Relaxed structures from a DFT study of an adatom of H on free-standing monolayer 1T-PtS2

They can include metastable forms and reference structures, such as a clean host or a free molecule. Learned potentials proposed many of the starting structures, and made any amorphous part.

A slab (HPt25S50, charge +2, net moment 1 μB), relaxed in r2SCAN+rVV10:
76
Lattice="17.6178 0 0 -8.8089 15.2574 0 0 0 18" pbc="T T F"
S 1.762 1.02 7.143
S 5.263 1.001 7.146
S 8.801 1.008 7.115
S 12.34 1.007 7.114
S 15.879 1 7.144
S 0.005 4.061 7.107
S 3.52 4.061 7.107
S 7.044 4.063 7.096
S 10.571 4.067 7.097
S 14.099 4.062 7.094
S -1.765 7.129 7.089
S 1.762 7.127 7.135
S 5.289 7.128 7.089
S 8.81 7.126 7.098
S 12.332 7.126 7.098
S -3.526 10.188 7.114
S -0.005 10.183 7.099
S 3.529 10.182 7.099
S 7.05 10.187 7.113
S 10.571 10.203 7.135
S -5.278 13.223 7.15
S -1.769 13.223 7.133
S 1.761 13.22 7.116
S 5.292 13.222 7.132
S 8.802 13.223 7.15
Pt -3.524 6.102 8.336
Pt -0.006 6.106 8.334
Pt 3.531 6.106 8.335
Pt 7.048 6.103 8.337
Pt 10.571 6.105 8.338
Pt 1.761 9.168 8.336
Pt 5.288 9.159 8.35
Pt 3.557 0.021 8.413
Pt 7.052 0 8.373
Pt 14.09 0 8.371
Pt 17.585 0.021 8.412
Pt -1.767 3.058 8.357
Pt 1.762 3.061 8.375
Pt 5.292 3.06 8.358
Pt 8.804 3.056 8.358
Pt 12.339 3.055 8.357
Pt -5.282 9.147 8.354
Pt 8.806 9.147 8.354
Pt -1.764 9.16 8.351
Pt -3.518 12.203 8.388
Pt -0.001 12.205 8.364
Pt 3.524 12.206 8.363
Pt 7.042 12.202 8.387
Pt 10.571 12.166 8.409
Pt 1.762 15.248 8.372
S 7.051 2.043 9.615
S 10.571 2.04 9.559
S 14.091 2.042 9.614
S -0.012 2.066 9.632
S 3.536 2.067 9.632
S -1.768 5.09 9.588
S 1.762 5.099 9.597
S 5.293 5.091 9.59
S 8.81 5.092 9.592
S 12.332 5.091 9.592
S -3.523 8.127 9.583
S -0.003 8.14 9.587
S 3.526 8.141 9.587
S 7.048 8.128 9.584
S 10.571 8.127 9.597
S -5.271 11.16 9.637
S -1.755 11.18 9.612
S 1.762 11.188 9.605
S 5.278 11.18 9.61
S 8.794 11.16 9.636
S -7.047 14.241 9.552
S -3.5 14.24 9.648
S -0.001 14.241 9.616
S 3.526 14.241 9.617
S 7.024 14.239 9.647
H -7.045 14.243 10.911

A slab (HPt25S50, charge +1), relaxed in r2SCAN+rVV10:
76
Lattice="17.6178 0 0 -8.8089 15.2574 0 0 0 18" pbc="T T F"
S 1.741 1.004 7.147
S 5.281 1.012 7.111
S 8.815 1.012 7.111
S 12.356 1.005 7.145
S 15.858 1.028 7.149
S -0.007 4.071 7.136
S 3.518 4.067 7.11
S 7.048 4.069 7.098
S 10.579 4.068 7.11
S 14.104 4.071 7.136
S -1.76 7.123 7.139
S 1.756 7.125 7.126
S 5.285 7.128 7.11
S 8.812 7.129 7.111
S 12.341 7.125 7.127
S -3.521 10.171 7.141
S -0.001 10.171 7.14
S 3.52 10.179 7.137
S 7.049 10.199 7.147
S 10.577 10.18 7.139
S -5.288 13.216 7.139
S -1.761 13.215 7.127
S 1.766 13.216 7.137
S 5.279 13.218 7.151
S 8.819 13.218 7.152
Pt 5.289 3.053 8.35
Pt 8.808 3.053 8.349
Pt 7.048 6.101 8.349
Pt 0.036 0.021 8.413
Pt 3.534 0.003 8.372
Pt 7.048 0.001 8.359
Pt 10.563 0.003 8.371
Pt 14.061 0.021 8.411
Pt -1.76 3.062 8.395
Pt 1.77 3.059 8.371
Pt 12.327 3.059 8.37
Pt -3.523 6.106 8.38
Pt 0.002 6.106 8.38
Pt 3.526 6.103 8.358
Pt 10.571 6.103 8.359
Pt 5.284 9.146 8.371
Pt 8.813 9.146 8.372
Pt -5.282 9.153 8.382
Pt -1.76 9.155 8.386
Pt 1.761 9.153 8.38
Pt -7.037 12.202 8.399
Pt -3.519 12.206 8.382
Pt -0.001 12.206 8.381
Pt 3.516 12.202 8.396
Pt 7.049 12.166 8.414
S 7.048 14.241 9.544
S 3.538 2.043 9.612
S 7.049 2.041 9.596
S 10.559 2.043 9.611
S 0.016 2.058 9.645
S 14.08 2.057 9.644
S -1.76 5.093 9.632
S 1.775 5.085 9.611
S 5.292 5.084 9.595
S 8.805 5.083 9.595
S 12.323 5.085 9.611
S -3.525 8.136 9.628
S 0.005 8.136 9.628
S 3.532 8.129 9.611
S 7.048 8.123 9.611
S 10.565 8.128 9.612
S -5.278 11.186 9.635
S -1.76 11.193 9.629
S 1.758 11.186 9.633
S 5.274 11.165 9.647
S 8.822 11.164 9.648
S -7.019 14.244 9.648
S 3.499 14.243 9.645
S -3.518 14.251 9.613
S -0.003 14.251 9.612
H 7.048 14.243 10.902

A slab (HPt25S50, net moment 1 μB), relaxed in r2SCAN+rVV10:
76
Lattice="17.6178 0 0 -8.8089 15.2574 0 0 0 18" pbc="T T F"
S 12.201 1.095 7.108
S 5.268 1.021 7.23
S 8.776 1.026 7.187
S 7.022 4.085 7.215
S 10.548 4.095 7.188
S 14.117 4.055 7.225
S -1.747 7.113 7.241
S 8.798 7.136 7.231
S 12.338 7.123 7.226
S -3.513 10.167 7.244
S 0.014 10.164 7.241
S -1.76 13.219 7.226
S 1.786 13.212 7.224
S 1.72 0.996 7.304
S 15.892 0.962 7.331
S 0.007 4.054 7.271
S 3.506 4.066 7.255
S 1.766 7.119 7.256
S 5.281 7.139 7.256
S 3.541 10.175 7.271
S 7.046 10.221 7.305
S 10.579 10.18 7.273
S -5.288 13.213 7.273
S 5.352 13.221 7.331
S 8.831 13.212 7.357
Pt 10.555 0.017 8.426
Pt 14.039 0.033 8.437
Pt 8.796 3.061 8.438
Pt 12.311 3.058 8.426
Pt 7.045 0.002 8.463
Pt 1.76 3.047 8.524
Pt 15.856 3.037 8.51
Pt 5.281 3.054 8.481
Pt -3.518 6.094 8.47
Pt 0.004 6.098 8.5
Pt 3.524 6.104 8.5
Pt 7.044 6.107 8.481
Pt 10.569 6.106 8.463
Pt -5.27 9.144 8.493
Pt -1.75 9.149 8.485
Pt 8.819 9.147 8.509
Pt 1.769 9.156 8.5
Pt 5.29 9.16 8.524
Pt -3.506 12.2 8.492
Pt 0.012 12.208 8.47
Pt 3.537 12.215 8.509
Pt -5.273 15.254 8.509
Pt -7.016 12.189 8.556
Pt 7.085 12.189 8.62
Pt -8.774 15.235 8.62
S 7.054 2.037 9.703
S 10.552 2.046 9.671
S 14.046 2.03 9.693
S -1.77 5.085 9.733
S 5.292 5.083 9.733
S 8.811 5.081 9.704
S 12.33 5.077 9.701
S -3.512 8.122 9.725
S 0.004 8.136 9.739
S 10.584 8.121 9.733
S -1.741 11.188 9.725
S 1.759 11.198 9.733
S -3.501 14.239 9.733
S 0.008 14.249 9.7
S 3.504 14.286 9.692
S 3.541 2.033 9.753
S 0 2.052 9.799
S 1.768 5.087 9.751
S 3.527 8.134 9.751
S 7.058 8.126 9.753
S 8.861 11.134 9.815
S -5.24 11.164 9.763
S 5.271 11.182 9.799
S -6.972 14.224 9.815
S 7.299 14.097 10.062
H 8.237 13.554 10.892

A slab (HPt25S50, net moment 1 μB), relaxed in r2SCAN+rVV10:
76
Lattice="17.6178 0 0 -8.8089 15.2574 0 0 0 18" pbc="T T F"
S 15.419 1.27 7.47
H 16.626 0.574 7.639
S 12.232 1.042 7.823
S 0.016 4.078 7.826
S 14.023 4.144 7.823
S 5.286 13.207 7.826
S 1.823 0.97 7.929
S 8.786 1.019 7.923
S 3.536 4.061 7.906
S 7.03 4.07 7.924
S 10.518 4.1 7.887
S -1.774 7.134 7.896
S 1.763 7.125 7.89
S 5.285 7.122 7.905
S 8.8 7.136 7.924
S 12.321 7.141 7.923
S -0.003 10.174 7.916
S 3.521 10.17 7.89
S 7.061 10.166 7.906
S 1.745 13.229 7.897
S 8.881 13.196 7.929
S 5.291 1.005 7.951
S -3.518 10.176 7.955
S 10.585 10.175 7.951
S -5.251 13.204 7.982
S -1.762 13.219 7.955
Pt 14.051 0.033 8.997
Pt 15.807 3.074 8.997
Pt 10.558 0.005 9.144
Pt 1.753 3.041 9.115
Pt 12.293 3.075 9.086
Pt -0.002 6.095 9.114
Pt 3.519 6.101 9.141
Pt 14.085 6.113 9.144
Pt 1.767 9.153 9.144
Pt 5.286 9.161 9.141
Pt 3.531 12.213 9.114
Pt 7.053 12.22 9.115
Pt 5.278 3.05 9.176
Pt 8.791 3.06 9.16
Pt 7.037 6.11 9.161
Pt 10.556 6.116 9.16
Pt -1.751 9.148 9.173
Pt -5.277 9.151 9.195
Pt 8.807 9.164 9.176
Pt -7.013 12.191 9.222
Pt -3.5 12.193 9.222
Pt 0.011 12.202 9.173
Pt -8.722 15.209 9.168
Pt -5.254 15.237 9.222
Pt -1.753 15.254 9.195
S -0.074 2.028 10.265
S 14.07 2.049 10.27
S -1.753 5.031 10.336
S 3.577 14.262 10.336
S 7.017 14.309 10.265
S 3.5 2.047 10.415
S 7.046 2.04 10.428
S 10.573 2.047 10.379
S 1.745 5.074 10.361
S 5.272 5.094 10.404
S 8.798 5.093 10.407
S 12.324 5.079 10.378
S -3.505 8.124 10.429
S 0.014 8.112 10.39
S 3.525 8.138 10.386
S 7.034 8.147 10.404
S 10.567 8.137 10.428
S -1.725 11.169 10.443
S 1.791 11.191 10.39
S 5.288 11.211 10.361
S 8.787 11.205 10.415
S 0.022 14.232 10.429
S -5.255 11.162 10.471
S -6.917 14.167 10.53
S -3.484 14.23 10.471

A slab (HPt25S50, net moment 1 μB), relaxed in r2SCAN+rVV10:
76
Lattice="17.6178 0 0 -8.8089 15.2574 0 0 0 18" pbc="T T F"
S 7.049 9.998 7.112
S 3.516 4.027 7.236
S 7.049 4.014 7.22
S 10.583 4.026 7.239
S -1.761 7.107 7.249
S 1.759 7.099 7.23
S 5.276 7.063 7.192
S 8.822 7.063 7.193
S 12.338 7.099 7.232
S -3.522 10.163 7.246
S 0.001 10.163 7.245
S 3.526 10.173 7.227
S 10.571 10.174 7.229
S 1.723 0.968 7.309
S 5.274 0.98 7.26
S 8.823 0.98 7.26
S 12.374 0.969 7.309
S -0.009 4.048 7.278
S 14.105 4.048 7.279
S -5.294 13.212 7.275
S -1.761 13.203 7.26
S 1.773 13.212 7.274
S 5.316 13.256 7.331
S 8.781 13.256 7.333
S 15.858 1.018 7.36
Pt 7.049 6.063 8.443
Pt 5.293 9.109 8.429
Pt 8.804 9.109 8.43
Pt 7.048 12.118 8.442
Pt 1.765 3.04 8.515
Pt 5.285 3.022 8.485
Pt 8.812 3.022 8.486
Pt 12.332 3.039 8.518
Pt 0.004 6.097 8.498
Pt 3.524 6.076 8.467
Pt 10.573 6.076 8.469
Pt 14.093 6.097 8.498
Pt -1.76 9.143 8.49
Pt 1.77 9.14 8.474
Pt 12.327 9.14 8.475
Pt -3.526 12.188 8.504
Pt 0.005 12.188 8.503
Pt 3.538 12.188 8.512
Pt 10.559 12.189 8.514
Pt -5.29 15.234 8.528
Pt -1.76 15.233 8.504
Pt 1.769 15.234 8.528
Pt -0.001 0.017 8.623
Pt 14.099 0.016 8.621
Pt -1.76 3.063 8.561
S 7.048 2.017 9.737
S 1.772 5.082 9.738
S 5.291 5.066 9.708
S 8.805 5.066 9.709
S 12.325 5.083 9.74
S -3.531 8.132 9.731
S 0.01 8.132 9.73
S 3.536 8.116 9.704
S 7.048 8.092 9.675
S 10.561 8.116 9.705
S 5.315 11.125 9.695
S 8.781 11.125 9.696
S -5.29 11.158 9.737
S -1.76 11.169 9.743
S 1.769 11.158 9.737
S 3.531 2.026 9.758
S 10.566 2.025 9.759
S 0.025 2.082 9.82
S 14.074 2.079 9.82
S -1.76 5.113 9.768
S -7.032 14.207 9.803
S -3.52 14.22 9.755
S -0.001 14.22 9.754
S 3.512 14.205 9.802
S 7.048 14.504 10.061
H 15.853 0.335 10.888

A slab (HPt25S50, charge +1), relaxed in HSE06:
76
Lattice="17.6268 0 0 -8.8134 15.2653 0 0 0 18" pbc="T T F"
S 5.283 1.01 7.128
S 8.82 1.01 7.128
S 3.517 4.069 7.128
S 7.051 4.071 7.112
S 10.586 4.07 7.128
S 1.754 7.129 7.149
S 5.285 7.133 7.128
S 8.818 7.133 7.128
S 12.348 7.129 7.149
S -1.762 13.22 7.149
S 1.739 1.004 7.168
S 12.363 1.004 7.167
S 15.865 1.027 7.175
S -0.009 4.072 7.16
S 14.112 4.072 7.16
S -1.762 7.127 7.165
S -3.523 10.176 7.165
S -0.002 10.176 7.165
S 3.52 10.185 7.16
S 7.051 10.205 7.167
S 10.583 10.185 7.161
S -5.291 13.221 7.161
S 1.767 13.221 7.16
S 5.281 13.225 7.175
S 8.822 13.225 7.175
Pt 5.291 3.055 8.344
Pt 8.812 3.055 8.344
Pt 7.051 6.103 8.344
Pt 0.035 0.02 8.416
Pt 3.535 0.002 8.371
Pt 7.051 0.001 8.357
Pt 10.567 0.002 8.37
Pt 14.068 0.02 8.415
Pt -1.762 3.063 8.4
Pt 1.77 3.06 8.371
Pt 12.333 3.06 8.37
Pt -3.525 6.109 8.383
Pt 0.001 6.109 8.383
Pt 3.527 6.106 8.356
Pt 10.576 6.106 8.356
Pt 5.286 9.15 8.37
Pt 8.817 9.15 8.37
Pt -5.285 9.157 8.384
Pt -1.762 9.159 8.39
Pt 1.761 9.157 8.383
Pt -7.042 12.207 8.401
Pt -3.522 12.211 8.384
Pt -0.002 12.211 8.384
Pt 3.517 12.207 8.4
Pt 7.051 12.172 8.416
S 7.051 14.248 9.534
S 3.541 2.044 9.588
S 7.051 2.043 9.57
S 10.562 2.044 9.587
S 0.018 2.057 9.627
S 14.085 2.057 9.626
S -1.762 5.095 9.615
S 1.776 5.087 9.591
S 5.295 5.085 9.569
S 8.808 5.085 9.569
S 12.326 5.086 9.59
S -3.529 8.139 9.611
S 0.004 8.139 9.611
S 3.534 8.131 9.59
S 7.051 8.124 9.587
S 10.568 8.131 9.591
S -5.282 11.191 9.616
S -1.762 11.199 9.611
S 1.758 11.191 9.615
S 5.279 11.169 9.627
S 8.824 11.169 9.627
S -7.023 14.252 9.627
S -3.52 14.26 9.591
S -0.004 14.26 9.591
S 3.499 14.252 9.627
H 7.05 14.25 10.888

A slab (HPt25S50, net moment 1 μB), relaxed in HSE06:
76
Lattice="17.6268 0 0 -8.8134 15.2653 0 0 0 18" pbc="T T F"
S 12.199 1.099 7.11
S 5.27 1.021 7.238
S 8.778 1.027 7.193
S 7.023 4.087 7.222
S 10.551 4.098 7.193
S 14.125 4.057 7.235
S 8.802 7.139 7.238
S 12.345 7.125 7.234
S -1.76 13.224 7.234
S 1.787 13.217 7.235
S 1.721 0.996 7.314
S 15.905 0.961 7.348
S 0.007 4.055 7.284
S 3.506 4.068 7.266
S -1.747 7.116 7.252
S 1.767 7.122 7.268
S 5.281 7.142 7.266
S -3.514 10.171 7.253
S 0.016 10.167 7.252
S 3.543 10.179 7.284
S 7.049 10.224 7.314
S 10.586 10.184 7.281
S -5.289 13.218 7.281
S 5.358 13.224 7.348
S 8.838 13.216 7.368
Pt 7.048 0.001 8.449
Pt 10.554 0.018 8.412
Pt 14.042 0.034 8.43
Pt 8.798 3.063 8.423
Pt 12.313 3.063 8.412
Pt 10.574 6.108 8.449
Pt 1.761 3.047 8.515
Pt 15.864 3.037 8.502
Pt 5.283 3.055 8.468
Pt -3.52 6.096 8.459
Pt 0.004 6.1 8.491
Pt 3.525 6.106 8.491
Pt 7.047 6.11 8.469
Pt -5.272 9.147 8.48
Pt -1.75 9.152 8.475
Pt 1.77 9.16 8.491
Pt 5.293 9.164 8.515
Pt 8.825 9.15 8.497
Pt -7.016 12.193 8.545
Pt -3.507 12.204 8.48
Pt 0.012 12.213 8.459
Pt 3.539 12.221 8.502
Pt -5.274 15.26 8.497
Pt 7.095 12.191 8.615
Pt -8.772 15.238 8.615
S 10.555 2.048 9.635
S 3.544 2.031 9.721
S 7.057 2.038 9.669
S 14.047 2.037 9.66
S -1.772 5.088 9.703
S 1.769 5.088 9.721
S 5.295 5.085 9.701
S 8.815 5.083 9.669
S 12.334 5.081 9.668
S -3.513 8.125 9.693
S 0.004 8.14 9.709
S 3.529 8.137 9.721
S 7.064 8.128 9.721
S 10.59 8.124 9.7
S -5.24 11.167 9.731
S -1.742 11.193 9.693
S 1.759 11.203 9.703
S -3.503 14.245 9.7
S 0.004 14.256 9.668
S 3.497 14.295 9.66
S 0.001 2.051 9.771
S 8.87 11.136 9.784
S 5.276 11.187 9.771
S -6.971 14.228 9.784
S 7.322 14.092 10.042
H 8.241 13.561 10.89

A slab (HPt25S50, net moment 1 μB), relaxed in HSE06:
76
Lattice="17.6268 0 0 -8.8134 15.2653 0 0 0 18" pbc="T T F"
H 16.592 0.596 7.513
S 15.406 1.283 7.47
S 12.238 1.042 7.841
S 14.032 4.148 7.844
S 8.792 1.018 7.949
S 0.019 4.08 7.853
S 3.539 4.061 7.934
S 10.524 4.102 7.911
S -1.774 7.137 7.923
S 1.764 7.128 7.917
S 5.289 7.124 7.932
S -0.003 10.179 7.944
S 3.523 10.174 7.917
S 7.067 10.17 7.933
S 1.745 13.234 7.921
S 5.29 13.208 7.851
S 1.818 0.967 7.969
S 5.294 1.005 7.978
S 7.034 4.071 7.951
S 8.806 7.139 7.951
S 12.329 7.143 7.95
S -3.52 10.18 7.983
S 10.59 10.178 7.978
S -5.254 13.211 8.013
S -1.763 13.224 7.982
S 8.887 13.208 7.968
Pt 14.058 0.03 8.993
Pt 15.816 3.075 8.994
Pt 10.565 0.004 9.147
Pt 1.754 3.042 9.125
Pt 12.301 3.075 9.087
Pt 0 6.097 9.12
Pt 3.522 6.103 9.148
Pt 14.093 6.115 9.149
Pt 5.289 9.164 9.147
Pt 3.533 12.218 9.119
Pt 7.057 12.225 9.124
Pt 5.281 3.05 9.184
Pt 8.797 3.06 9.165
Pt 7.042 6.112 9.168
Pt 10.562 6.118 9.166
Pt -5.279 9.154 9.203
Pt -1.752 9.152 9.18
Pt 1.769 9.156 9.151
Pt 8.813 9.167 9.184
Pt -7.014 12.195 9.232
Pt -3.501 12.199 9.23
Pt 0.012 12.207 9.179
Pt -8.731 15.218 9.192
Pt -5.254 15.243 9.232
Pt -1.754 15.261 9.202
S 14.081 2.047 10.246
S -0.076 2.037 10.257
S -1.754 5.029 10.318
S 1.747 5.078 10.348
S 5.29 11.214 10.347
S 3.581 14.271 10.316
S 7.011 14.313 10.255
S 3.503 2.047 10.403
S 7.052 2.04 10.414
S 10.582 2.047 10.36
S 5.275 5.096 10.39
S 8.804 5.094 10.392
S 12.332 5.078 10.362
S -3.506 8.126 10.415
S 0.015 8.115 10.376
S 3.528 8.141 10.372
S 7.038 8.149 10.39
S 10.573 8.139 10.415
S -1.725 11.174 10.429
S 1.793 11.196 10.375
S 8.792 11.209 10.403
S 0.024 14.24 10.413
S -5.257 11.165 10.459
S -6.908 14.165 10.53
S -3.484 14.236 10.458

A slab (HPt25S50, charge -1), relaxed in r2SCAN+rVV10:
76
Lattice="17.6178 0 0 -8.8089 15.2574 0 0 0 18" pbc="T T F"
S 15.619 1.155 7.427
S 8.795 1.038 7.62
S 12.273 1.036 7.571
S 0.025 4.05 7.637
S 10.525 4.096 7.614
S 14.049 4.112 7.571
S -1.758 7.118 7.622
S 1.783 7.106 7.644
S 12.308 7.124 7.62
S 0.019 10.162 7.636
S 3.547 10.162 7.644
S 1.767 13.222 7.622
S 5.315 13.213 7.637
S 5.253 1.009 7.711
S 3.526 4.041 7.703
S 7.017 4.072 7.678
S 5.29 7.118 7.677
S 8.792 7.146 7.678
S -3.511 10.172 7.674
S 7.073 10.185 7.703
S 10.563 10.206 7.711
S -1.755 13.214 7.674
S 1.792 0.928 7.82
S -5.245 13.201 7.783
S 8.902 13.243 7.82
Pt 14.053 0.026 8.817
Pt 12.305 3.068 8.823
Pt 15.814 3.076 8.817
Pt 10.558 0.006 8.858
Pt 17.518 0.059 8.902
Pt 1.752 3.027 8.944
Pt 8.797 3.058 8.889
Pt 0.004 6.091 8.872
Pt 3.525 6.093 8.917
Pt 7.042 6.107 8.926
Pt 10.56 6.112 8.889
Pt 14.084 6.112 8.858
Pt -5.268 9.141 8.911
Pt -1.739 9.139 8.889
Pt 1.778 9.146 8.885
Pt 5.295 9.16 8.917
Pt 0.025 12.195 8.889
Pt 3.537 12.21 8.872
Pt 7.065 12.228 8.944
Pt -1.741 15.251 8.911
Pt 5.279 3.041 8.952
Pt 8.816 9.166 8.952
Pt -3.473 12.178 8.966
Pt -6.973 12.176 9.058
Pt -5.222 15.21 9.058
S 14.058 2.056 10.046
S 10.572 2.037 10.099
S -0.1 2.071 10.107
S -1.771 5.094 10.106
S 1.746 5.091 10.147
S 12.332 5.085 10.099
S -3.498 8.124 10.138
S 0.017 8.122 10.124
S 3.525 8.138 10.148
S 1.785 11.183 10.124
S 5.274 11.202 10.147
S 0.026 14.226 10.138
S 3.512 14.246 10.106
S 6.966 14.31 10.107
H -7.853 14.706 10.072
S 3.523 2.036 10.23
S 7.067 2.022 10.164
S 5.284 5.089 10.179
S 8.812 5.085 10.153
S 7.045 8.139 10.179
S 10.593 8.128 10.164
S -5.196 11.115 10.233
S -1.695 11.151 10.165
S 8.808 11.19 10.23
S -3.414 14.202 10.233
S -6.545 13.951 10.573

A slab (HPt25S50, charge -1), relaxed in HSE06:
76
Lattice="17.6268 0 0 -8.8134 15.2653 0 0 0 18" pbc="T T F"
S 15.601 1.17 7.439
S 12.275 1.038 7.6
S 10.527 4.1 7.645
S 14.052 4.117 7.6
S -1.76 7.121 7.65
S 1.766 13.23 7.65
S 5.259 1.011 7.74
S 8.797 1.038 7.653
S 3.529 4.044 7.732
S 0.024 4.053 7.665
S 7.021 4.075 7.71
S 1.785 7.11 7.671
S 5.293 7.121 7.707
S 8.795 7.148 7.71
S 12.313 7.129 7.653
S -3.515 10.177 7.701
S 0.018 10.167 7.662
S 3.549 10.165 7.671
S 7.076 10.187 7.732
S 10.567 10.206 7.74
S -1.757 13.221 7.701
S 5.316 13.219 7.665
S 1.798 0.93 7.849
S -5.25 13.208 7.813
S 8.907 13.244 7.849
Pt 14.055 0.028 8.82
Pt 12.309 3.07 8.832
Pt 15.817 3.08 8.821
Pt 10.563 0.005 8.867
Pt 17.53 0.056 8.907
Pt 8.801 3.059 8.9
Pt 0.004 6.095 8.879
Pt 3.526 6.097 8.926
Pt 7.045 6.11 8.938
Pt 10.565 6.115 8.9
Pt 14.091 6.115 8.867
Pt -5.272 9.146 8.92
Pt -1.741 9.144 8.895
Pt 1.778 9.151 8.891
Pt 5.297 9.164 8.926
Pt 0.024 12.202 8.895
Pt 3.537 12.215 8.879
Pt -1.743 15.258 8.92
Pt 1.752 3.028 8.952
Pt 5.281 3.043 8.963
Pt 8.819 9.17 8.963
Pt -3.476 12.184 8.974
Pt 7.067 12.235 8.952
Pt -6.976 12.18 9.067
Pt -5.222 15.217 9.068
S 14.065 2.057 10.029
S 10.577 2.037 10.089
S -0.104 2.074 10.088
S -1.772 5.102 10.095
S 1.745 5.095 10.134
S 8.816 5.087 10.144
S 12.338 5.087 10.089
S -3.501 8.13 10.125
S 0.016 8.127 10.11
S 3.524 8.142 10.136
S 1.783 11.188 10.11
S 5.274 11.208 10.134
S 0.023 14.232 10.125
S 3.509 14.25 10.095
S 6.966 14.319 10.088
H -7.842 14.704 10.084
S 3.525 2.037 10.218
S 7.07 2.022 10.155
S 5.285 5.092 10.17
S 7.047 8.143 10.17
S 10.598 8.132 10.155
S -5.199 11.119 10.22
S -1.697 11.157 10.151
S 8.812 11.195 10.218
S -3.415 14.209 10.22
S -6.55 13.959 10.561

A slab (HPt25S50, charge -2, net moment 1 μB), relaxed in r2SCAN+rVV10:
76
Lattice="17.6178 0 0 -8.8089 15.2574 0 0 0 18" pbc="T T F"
S 12.007 1.207 7.08
S 8.754 1.031 7.319
S 14.122 4.05 7.344
S 10.533 4.111 7.319
S 1.793 13.21 7.344
S 5.275 1.025 7.384
S 0.029 4.05 7.416
S 3.512 4.061 7.43
S 7.013 4.09 7.372
S -1.736 7.105 7.37
S 1.774 7.114 7.414
S 5.288 7.136 7.43
S 8.798 7.127 7.383
S 12.335 7.123 7.371
S -3.542 10.184 7.363
S 0.027 10.159 7.371
S 3.556 10.158 7.415
S 10.612 10.193 7.419
S -5.281 13.179 7.419
S -1.761 13.222 7.371
S 15.918 0.944 7.473
S 1.739 0.989 7.455
S 7.062 10.207 7.455
S 5.381 13.208 7.472
S 8.846 13.204 7.516
Pt 10.553 0.021 8.53
Pt 12.306 3.058 8.53
Pt 7.045 -0.001 8.615
Pt 14.086 0.006 8.56
Pt 5.282 3.046 8.649
Pt 15.859 3.026 8.634
Pt 8.795 3.061 8.575
Pt -3.512 6.086 8.598
Pt 0.005 6.098 8.646
Pt 7.052 6.111 8.648
Pt 10.572 6.107 8.614
Pt -5.26 9.142 8.64
Pt -1.733 9.139 8.619
Pt 1.77 9.155 8.646
Pt -3.498 12.192 8.641
Pt 0.021 12.206 8.598
Pt 3.548 12.219 8.634
Pt 3.548 0.003 8.673
Pt 1.768 3.033 8.688
Pt 3.527 6.102 8.668
Pt 8.82 9.134 8.672
Pt 5.306 9.161 8.687
Pt -7.005 12.183 8.718
Pt 7.095 12.179 8.77
Pt -8.761 15.232 8.771
S 10.563 2.04 9.774
S 14.032 2.002 9.767
S 12.348 5.07 9.843
S 0.023 14.237 9.843
S 3.522 14.313 9.767
S -0.009 2.046 9.944
S 7.063 2.029 9.855
S 3.545 2.054 9.943
S -1.773 5.078 9.863
S 1.766 5.094 9.917
S 5.292 5.083 9.908
S 8.823 5.077 9.854
S -3.498 8.114 9.857
S 0.038 8.117 9.909
S 3.52 8.132 9.916
S 7.042 8.112 9.943
S 10.602 8.13 9.897
S -5.224 11.154 9.917
S -1.728 11.18 9.857
S 1.764 11.204 9.863
S 5.272 11.193 9.943
S -3.5 14.219 9.898
S 8.876 11.13 9.979
S -6.962 14.214 9.98
S 7.313 14.088 10.209
H 8.339 13.495 10.92

A slab (HPt25S50, charge +1), relaxed in HSE06:
76
Lattice="17.6268 0 0 -8.8134 15.2653 0 0 0 18" pbc="T T F"
S 5.304 0.996 7.13
S 8.841 0.997 7.124
S 3.539 4.056 7.129
S 7.073 4.058 7.111
S 10.608 4.058 7.124
S 1.777 7.116 7.149
S 5.308 7.12 7.129
S 8.84 7.121 7.13
S 12.371 7.118 7.15
S -1.741 13.206 7.15
S 1.762 0.989 7.171
S 12.386 0.991 7.161
S 15.89 1.013 7.173
S 0.015 4.059 7.16
S 14.136 4.06 7.157
S -1.739 7.114 7.165
S -3.501 10.163 7.169
S 0.02 10.162 7.164
S 3.543 10.171 7.16
S 7.075 10.192 7.171
S 10.605 10.173 7.167
S -5.269 13.207 7.167
S 1.79 13.206 7.157
S 5.305 13.21 7.173
S 8.846 13.211 7.18
Pt 5.314 3.041 8.344
Pt 8.834 3.041 8.34
Pt 7.074 6.09 8.344
Pt 0.058 0.007 8.419
Pt 14.09 0.007 8.411
Pt 1.793 3.047 8.372
Pt 12.355 3.047 8.365
Pt -1.739 3.05 8.398
Pt -3.503 6.096 8.382
Pt 0.024 6.096 8.383
Pt 3.549 6.093 8.357
Pt 10.599 6.093 8.356
Pt -5.262 9.144 8.388
Pt -1.739 9.146 8.392
Pt 1.784 9.144 8.383
Pt 5.309 9.137 8.372
Pt 8.839 9.137 8.375
Pt -7.019 12.194 8.408
Pt -3.499 12.198 8.388
Pt 0.021 12.198 8.382
Pt 3.54 12.194 8.398
Pt 7.074 12.159 8.419
Pt -5.255 15.254 8.375
Pt -1.74 15.253 8.356
Pt 1.776 15.254 8.365
S 7.073 14.235 9.535
S 0.04 2.045 9.628
S 3.564 2.032 9.59
S 7.075 2.03 9.568
S 10.585 2.03 9.582
S 14.106 2.044 9.622
S -1.74 5.082 9.614
S 1.799 5.074 9.591
S 5.318 5.072 9.57
S 8.831 5.07 9.568
S 12.349 5.072 9.588
S -3.505 8.125 9.613
S 0.028 8.126 9.611
S 3.557 8.118 9.591
S 7.073 8.11 9.59
S 10.591 8.116 9.594
S -5.258 11.178 9.622
S -1.737 11.186 9.613
S 1.78 11.179 9.614
S 5.3 11.156 9.628
S 8.846 11.156 9.634
S -7.001 14.24 9.634
S -3.496 14.248 9.594
S 0.02 14.248 9.588
S 3.521 14.24 9.622
H 7.067 14.239 10.889
